Relaxed structures: C2/c Y2SiO5(20-1) on Cmcm InVO4(010)

2 cells of Y2SiO5(20-1) on 3 of InVO4(010), with [010] along [001]; the film is strained by −1.2% and −3.5% in the plane and +1.5% along its normal. The learned potential PET-MAD placed the film on the substrate, for up to three pairs of terminations. DFT then relaxed up to 6 Å on each side of the interface, with the rest of the substrate held and the rest of the film rigid, and the same atoms of each slab alone.

The interface (30 In, 240 O, 24 Si, 30 V and 48 Y atoms), relaxed in r2SCAN+rVV10:
372
Lattice="0 6.6208 0 -17.2531 0 0 0 0 56" pbc="T T F"
O -14.371 3.614 6.878
O -8.62 3.614 6.878
O -2.869 3.614 6.878
O -14.369 6.29 6.852
O -8.618 6.29 6.852
O -2.867 6.29 6.852
V -14.38 4.961 7.76
V -8.63 4.961 7.76
V -2.878 4.961 7.76
O -15.946 4.968 8.778
O -12.832 4.967 8.802
O -10.195 4.968 8.778
O -7.081 4.967 8.802
O -4.444 4.968 8.778
O -1.33 4.967 8.802
O -15.913 1.654 9.142
O -12.857 1.655 9.14
O -10.162 1.654 9.142
O -7.106 1.655 9.14
O -4.411 1.654 9.142
O -1.355 1.655 9.14
In -11.51 3.351 9.092
In -5.759 3.351 9.092
In -0.008 3.351 9.092
In -11.512 6.582 9.09
In -5.761 6.582 9.09
In -0.01 6.582 9.09
V -14.384 1.656 10.098
V -8.633 1.656 10.098
V -2.882 1.656 10.098
O -14.38 0.321 11.08
O -8.629 0.321 11.08
O -2.878 0.321 11.08
O -14.382 2.993 11.079
O -8.631 2.993 11.079
O -2.88 2.993 11.079
O -17.251 3.579 11.196
O -11.5 3.579 11.196
O -5.749 3.579 11.196
O -11.501 6.355 11.195
O -5.75 6.355 11.195
O 0.001 6.355 11.195
V -11.502 4.967 12.101
V -5.75 4.967 12.101
V 0.001 4.967 12.101
O -15.777 4.966 13.053
O -12.978 4.966 13.053
O -10.026 4.966 13.053
O -7.227 4.966 13.053
O -4.275 4.966 13.053
O -1.476 4.966 13.053
In -14.378 0 13.236
In -8.627 0 13.236
In -2.876 0 13.236
In -14.378 3.31 13.236
In -8.627 3.31 13.236
In -2.876 3.31 13.236
O -15.777 1.655 13.419
O -12.978 1.655 13.419
O -10.026 1.655 13.419
O -7.227 1.655 13.419
O -4.275 1.655 13.419
O -1.476 1.655 13.419
V -11.502 1.655 14.399
V -5.751 1.655 14.399
V 0 1.655 14.399
O -11.502 0.284 15.346
O -5.751 0.284 15.346
O 0 0.284 15.346
O -11.502 3.027 15.346
O -5.751 3.027 15.346
O 0 3.027 15.346
O -14.378 3.594 15.35
O -8.627 3.594 15.35
O -2.876 3.594 15.35
O -14.378 6.337 15.35
O -8.627 6.337 15.35
O -2.876 6.337 15.35
V -14.378 4.966 16.297
V -8.627 4.966 16.297
V -2.876 4.966 16.297
O -15.853 4.966 17.276
O -12.902 4.966 17.276
O -10.102 4.966 17.276
O -7.151 4.966 17.276
O -4.351 4.966 17.276
O -1.4 4.966 17.276
In -11.502 0 17.459
In -5.751 0 17.459
In 0 0 17.459
In -11.502 3.31 17.459
In -5.751 3.31 17.459
In 0 3.31 17.459
O -15.853 1.655 17.643
O -12.902 1.655 17.643
O -10.102 1.655 17.643
O -7.151 1.655 17.643
O -4.351 1.655 17.643
O -1.4 1.655 17.643
V -14.378 1.655 18.622
V -8.627 1.655 18.622
V -2.876 1.655 18.622
O -14.378 0.284 19.569
O -8.627 0.284 19.569
O -2.876 0.284 19.569
O -14.378 3.027 19.569
O -8.627 3.027 19.569
O -2.876 3.027 19.569
O -11.502 3.594 19.573
O -5.751 3.594 19.573
O 0 3.594 19.573
O -11.502 6.337 19.573
O -5.751 6.337 19.573
O 0 6.337 19.573
V -11.502 4.966 20.52
V -5.751 4.966 20.52
V 0 4.966 20.52
O -15.777 4.966 21.499
O -12.978 4.966 21.499
O -10.026 4.966 21.499
O -7.227 4.966 21.499
O -4.275 4.966 21.499
O -1.476 4.966 21.499
In -14.378 0 21.683
In -8.627 0 21.683
In -2.876 0 21.683
In -14.378 3.31 21.683
In -8.627 3.31 21.683
In -2.876 3.31 21.683
O -15.777 1.655 21.866
O -12.978 1.655 21.866
O -10.026 1.655 21.866
O -7.227 1.655 21.866
O -4.275 1.655 21.866
O -1.476 1.655 21.866
V -5.735 1.699 22.828
V -11.5 1.648 22.863
V 0 1.656 22.857
O -5.581 3.147 23.643
O -2.921 3.795 23.74
O -11.546 0.287 23.8
O -5.591 0.322 23.751
O -11.442 3.011 23.806
O -0.008 3.029 23.8
O -14.484 3.528 23.802
O -8.758 3.705 23.768
O -14.457 6.215 23.816
O -8.731 6.405 23.781
O -0.016 0.329 23.862
O -2.826 6.39 23.852
V -8.745 5.051 24.724
V -14.424 4.862 24.772
V -2.874 5.041 24.803
O -7.293 1.85 25.102
O -2.353 2.034 25.387
O -7.157 5.096 25.535
O -12.91 4.845 25.621
In -5.859 3.471 25.714
O -1.321 4.935 25.749
O -4.418 5.07 25.749
In -5.905 0.102 25.827
O -10.175 5.094 25.761
O -12.869 1.788 25.883
In -0.05 3.185 25.904
In -11.385 3.282 25.95
In -11.713 -0.001 25.97
O -15.592 1.568 25.964
O -15.85 4.895 25.965
In -17.183 6.577 25.962
O -10.092 1.438 26.094
V -8.4 1.769 26.421
O -4.888 1.77 26.633
V -2.967 1.698 26.85
O -8.352 3.325 26.955
O -0.653 1.564 27.128
V -14.228 1.708 27.064
O -7.4 0.695 27.364
O -2.758 0.036 27.617
O -14.169 3.26 27.584
O -12.945 0.111 27.734
O -2.958 3.025 27.817
O -10.94 3.608 27.971
O -6.404 4.313 28.526
O -15.123 1.076 28.564
Y -14.556 5.444 28.772
O -16.944 5.678 28.912
Y -6.156 2.116 28.956
Y -8.631 4.488 29.03
Si -3.07 6.533 29.224
Y -17.215 1.262 29.331
O -9.565 6.567 29.33
O -4.474 0.685 29.445
O -8.37 2.381 29.381
O -0.878 3.287 29.509
Si -11.517 3.377 29.453
O -12.904 4.202 29.714
O -15.628 3.788 29.925
Si -17.117 4.444 29.994
O -3.243 5.116 29.974
O -7.062 0.389 30.088
O -1.985 0.749 30.106
Si -8.576 0.965 30.138
O -11.843 1.905 30.063
Y -2.986 2.859 30.124
Y -11.643 6.237 30.076
Y -5.659 5.344 30.341
Y -14.184 2.192 30.443
O -10.474 4.131 30.434
O -5.127 3.118 30.646
O -13.834 6.557 30.603
O -16.216 1.496 31.323
O -7.659 4.704 31.259
O -0.297 4.966 31.462
O -9.088 1.277 31.626
O -2.777 3.275 32.21
O -11.49 6.558 32.187
Y -2.348 5.556 32.331
Y -10.966 2.254 32.367
O -13.406 1.98 32.599
O -4.771 5.297 32.57
Si -16.646 1.213 32.849
Y -4.968 3.007 32.845
Si -8.027 4.524 32.816
Y -13.6 6.296 32.8
O -5.998 1.017 32.923
O -14.637 4.288 32.875
O -0.847 0.509 33.027
O -9.436 3.756 33.116
O -3.482 0.684 33.362
O -12.123 4.008 33.386
O -15.601 0.237 33.613
Y -8.042 1.548 33.606
Si -13.566 3.294 33.581
O -6.945 3.577 33.588
Y -16.666 4.839 33.594
Si -4.941 6.6 33.57
O -16.824 2.551 33.766
O -8.197 5.862 33.766
Y -1.995 2.293 34.005
Y -10.621 5.603 34.005
O -10.18 1.27 34.202
O -1.554 4.58 34.202
O -4.013 2.948 34.876
O -12.639 6.259 34.876
O -13.953 2.941 35.099
O -5.327 6.251 35.099
O -7.795 1.28 35.767
O -16.421 4.59 35.767
Y -15.975 2.295 35.967
Y -7.348 5.606 35.967
O -1.139 2.551 36.202
O -9.766 5.861 36.202
O -2.342 0.228 36.442
Y -9.937 1.516 36.382
Si -4.399 3.292 36.395
O -10.968 3.539 36.442
Y -1.31 4.827 36.382
Si -13.025 6.602 36.395
O -14.481 0.665 36.572
O -5.855 3.976 36.572
O -17.087 0.546 36.989
O -8.461 3.856 36.989
O -11.972 0.987 37.12
O -3.346 4.297 37.12
Si -1.289 1.232 37.168
Y -13.002 3.009 37.181
Si -9.916 4.543 37.168
Y -4.375 6.319 37.181
O -4.549 1.974 37.363
O -13.175 5.285 37.363
Y -6.965 2.229 37.597
Y -15.592 5.539 37.597
O -15.144 3.245 37.796
O -6.517 6.556 37.796
O -8.988 1.581 38.464
O -0.361 4.891 38.464
O -1.676 1.573 38.688
O -10.302 4.883 38.688
O -12.759 3.25 39.363
O -4.133 6.56 39.363
Y -3.691 2.228 39.56
Y -12.318 5.538 39.56
O -6.115 1.972 39.799
O -14.741 5.282 39.799
O -15.928 0.98 40.041
Si -9.367 1.235 39.984
Y -14.903 3.006 39.983
O -7.302 4.29 40.041
Si -0.74 4.545 39.984
Y -6.276 6.316 39.983
O -10.811 0.521 40.178
O -2.185 3.831 40.178
O -13.43 0.689 40.573
O -4.804 4 40.573
O -8.314 0.234 40.708
O -16.94 3.545 40.708
Y -0.713 1.518 40.766
Si -6.25 3.289 40.765
Y -9.34 4.828 40.766
Si -14.876 6.599 40.765
O -9.5 2.551 40.951
O -0.874 5.862 40.951
Y -11.925 2.293 41.19
Y -3.298 5.603 41.19
O -2.857 1.27 41.387
O -11.483 4.58 41.387
O -13.942 2.948 42.061
O -5.316 6.259 42.061
O -6.63 2.941 42.285
O -15.256 6.251 42.285
O -0.471 1.28 42.952
O -9.098 4.59 42.952
Y -8.651 2.295 43.152
Y -0.024 5.606 43.152
O -11.069 2.551 43.388
O -2.442 5.861 43.388
O -12.271 0.228 43.627
Y -2.613 1.516 43.567
Si -14.328 3.292 43.58
O -3.645 3.539 43.627
Y -11.24 4.827 43.567
Si -5.702 6.602 43.58
O -7.158 0.665 43.757
O -15.784 3.976 43.757
O -9.792 0.486 44.056
O -1.165 3.796 44.056
O -4.657 1.031 44.23
O -13.284 4.341 44.23
Si -11.21 1.218 44.349
Y -5.663 3.032 44.303
Si -2.583 4.529 44.349
Y -14.29 6.342 44.303
O -14.465 2.004 44.617
O -5.839 5.314 44.617
Y -16.916 2.293 44.841
Y -8.29 5.603 44.841
O -7.817 3.274 44.96
O -16.443 6.584 44.96
O -1.625 1.422 45.624
O -10.252 4.733 45.624
O -11.567 1.417 45.902
O -2.94 4.728 45.902
O -5.513 3.11 46.534
O -14.14 6.421 46.534
O -8.489 0.637 46.6
O -17.116 3.948 46.6
Y -13.626 2.031 46.906
Y -5 5.342 46.906
Y -7.686 2.786 46.989
Y -16.313 6.096 46.989
O -3.672 0.438 47.096
Si -2.119 0.931 47.076
O -12.299 3.748 47.096
Si -10.745 4.241 47.076
O -15.951 1.764 47.417
O -7.325 5.075 47.417
O -9.754 3.125 47.707
O -1.127 6.436 47.707
Si -16.357 3.274 47.933
Si -7.73 6.585 47.933
O -6.313 0.805 48.028
Y -10.514 1.013 47.959
O -14.939 4.115 48.028
Y -1.887 4.324 47.959
O -2.301 2.197 48.072
O -10.928 5.507 48.072
Y -4.526 2.185 48.184
Y -13.153 5.495 48.184
O -12.649 0.983 48.54
O -4.022 4.294 48.54
O -8.719 0.342 49.116
O -0.092 3.652 49.116

The strained slab of C2/c Y2SiO5(20-1) alone (120 O, 24 Si and 48 Y atoms), relaxed in r2SCAN+rVV10:
192
Lattice="0 6.6208 0 -17.2531 0 0 0 0 34.56" pbc="T T F"
O -1.917 0.393 6.756
O -10.543 3.703 6.756
O -15.245 1.011 7.327
O -6.618 4.322 7.326
Y -6.125 2.215 7.672
Y -14.751 5.526 7.672
O -4.329 0.859 7.824
O -8.344 2.223 7.782
O -12.956 4.17 7.824
O -16.971 5.532 7.782
Si -2.915 0.015 7.931
Y -0.122 1.042 7.922
Si -11.541 3.326 7.932
Y -8.749 4.353 7.921
O -0.891 3.148 8.161
O -9.518 6.459 8.16
O -11.948 1.814 8.444
O -3.321 5.124 8.442
O -6.975 0.458 8.763
Si -8.528 0.961 8.784
O -15.602 3.769 8.764
Si -17.154 4.271 8.785
Y -2.966 2.832 8.87
Y -11.592 6.143 8.87
Y -14.267 2.058 8.958
Y -5.64 5.368 8.958
O -2.16 0.681 9.269
O -5.134 3.143 9.325
O -10.786 3.992 9.269
O -13.76 6.454 9.326
O -16.293 1.399 9.986
O -7.667 4.71 9.986
O -9.032 1.461 10.229
O -0.405 4.772 10.229
O -11.466 0.014 10.893
O -2.84 3.324 10.893
Y -10.994 2.337 11.017
Y -2.368 5.647 11.018
O -13.432 2.065 11.229
O -4.805 5.375 11.228
Si -16.661 1.248 11.548
Si -8.035 4.559 11.547
O -6.014 1.093 11.628
Y -4.994 3.084 11.563
O -14.641 4.404 11.628
Y -13.62 6.395 11.564
O -0.826 0.494 11.82
O -9.453 3.804 11.82
O -3.499 0.738 12.096
O -12.126 4.048 12.096
Si -4.96 0.042 12.264
O -15.591 0.317 12.343
Y -8.068 1.597 12.304
Si -13.587 3.352 12.264
O -6.965 3.627 12.343
Y -16.694 4.908 12.304
O -16.836 2.598 12.459
O -8.209 5.908 12.459
Y -2.007 2.339 12.697
Y -10.634 5.649 12.697
O -10.193 1.316 12.894
O -1.566 4.627 12.894
O -4.025 2.995 13.569
O -12.651 6.305 13.569
O -13.965 2.987 13.792
O -5.339 6.297 13.792
O -7.807 1.326 14.46
O -16.433 4.636 14.46
Y -15.987 2.342 14.659
Y -7.36 5.652 14.659
O -1.151 2.597 14.895
O -9.778 5.908 14.895
Si -13.037 0.028 15.088
O -2.354 0.275 15.135
Y -9.949 1.563 15.075
Si -4.411 3.338 15.088
O -10.98 3.585 15.135
Y -1.322 4.873 15.075
O -14.493 0.712 15.265
O -5.867 4.022 15.265
O -17.099 0.592 15.682
O -8.473 3.903 15.682
O -11.984 1.033 15.812
O -3.358 4.343 15.812
Si -1.301 1.278 15.861
Y -13.014 3.056 15.874
Si -9.928 4.589 15.861
Y -4.387 6.366 15.874
O -4.561 2.021 16.056
O -13.187 5.331 16.056
Y -6.977 2.275 16.29
Y -15.604 5.586 16.29
O -15.156 3.291 16.489
O -6.529 6.602 16.489
O -9 1.627 17.157
O -0.373 4.938 17.157
O -1.688 1.619 17.38
O -10.314 4.93 17.38
O -12.772 3.296 18.056
O -4.145 6.607 18.056
Y -3.704 2.274 18.253
Y -12.33 5.584 18.253
O -6.127 2.018 18.492
O -14.753 5.329 18.492
O -15.94 1.026 18.734
Si -9.379 1.282 18.677
Y -14.915 3.052 18.676
O -7.314 4.337 18.734
Si -0.752 4.592 18.677
Y -6.288 6.363 18.676
O -10.823 0.567 18.871
O -2.197 3.877 18.871
O -13.443 0.736 19.266
O -4.816 4.046 19.266
O -8.326 0.281 19.401
O -16.952 3.591 19.401
Si -14.888 0.025 19.458
Y -0.725 1.564 19.458
Si -6.262 3.335 19.458
Y -9.352 4.874 19.458
O -9.512 2.598 19.644
O -0.886 5.908 19.644
Y -11.937 2.339 19.883
Y -3.31 5.649 19.883
O -2.869 1.316 20.079
O -11.496 4.627 20.079
O -13.954 2.995 20.754
O -5.328 6.305 20.754
O -6.642 2.987 20.977
O -15.268 6.297 20.977
O -0.483 1.326 21.645
O -9.11 4.636 21.645
Y -8.663 2.342 21.845
Y -0.036 5.652 21.845
O -11.081 2.597 22.08
O -2.454 5.908 22.08
Si -5.714 0.028 22.273
O -12.283 0.275 22.32
Y -2.625 1.563 22.26
Si -14.34 3.338 22.273
O -3.657 3.585 22.32
Y -11.252 4.873 22.26
O -7.17 0.712 22.45
O -15.796 4.022 22.45
O -9.804 0.533 22.748
O -1.177 3.843 22.748
O -4.67 1.077 22.922
O -13.296 4.388 22.922
Si -11.222 1.265 23.042
Y -5.675 3.078 22.996
Si -2.595 4.575 23.042
Y -14.302 6.388 22.996
O -14.477 2.051 23.31
O -5.851 5.361 23.31
Y -16.929 2.339 23.534
Y -8.302 5.65 23.534
O -16.455 0.01 23.653
O -7.829 3.32 23.653
O -1.637 1.469 24.317
O -10.264 4.779 24.317
O -11.579 1.464 24.595
O -2.952 4.774 24.595
O -5.526 3.157 25.227
O -14.152 6.467 25.227
O -8.502 0.683 25.293
O -17.128 3.994 25.293
Y -13.639 2.078 25.599
Y -5.012 5.388 25.599
Y -7.698 2.832 25.682
Y -16.325 6.143 25.682
O -3.684 0.484 25.788
Si -2.131 0.977 25.769
O -12.311 3.795 25.788
Si -10.757 4.288 25.769
O -15.963 1.811 26.11
O -7.337 5.121 26.11
O -9.766 3.172 26.4
O -1.139 6.482 26.4
Si -7.742 0.01 26.626
Si -16.369 3.321 26.626
O -6.325 0.851 26.721
Y -10.526 1.06 26.652
O -14.951 4.162 26.721
Y -1.899 4.37 26.652
O -2.313 2.243 26.765
O -10.94 5.553 26.765
Y -4.538 2.231 26.877
Y -13.165 5.542 26.877
O -12.661 1.03 27.233
O -4.035 4.34 27.233
O -8.731 0.388 27.808
O -0.104 3.699 27.808
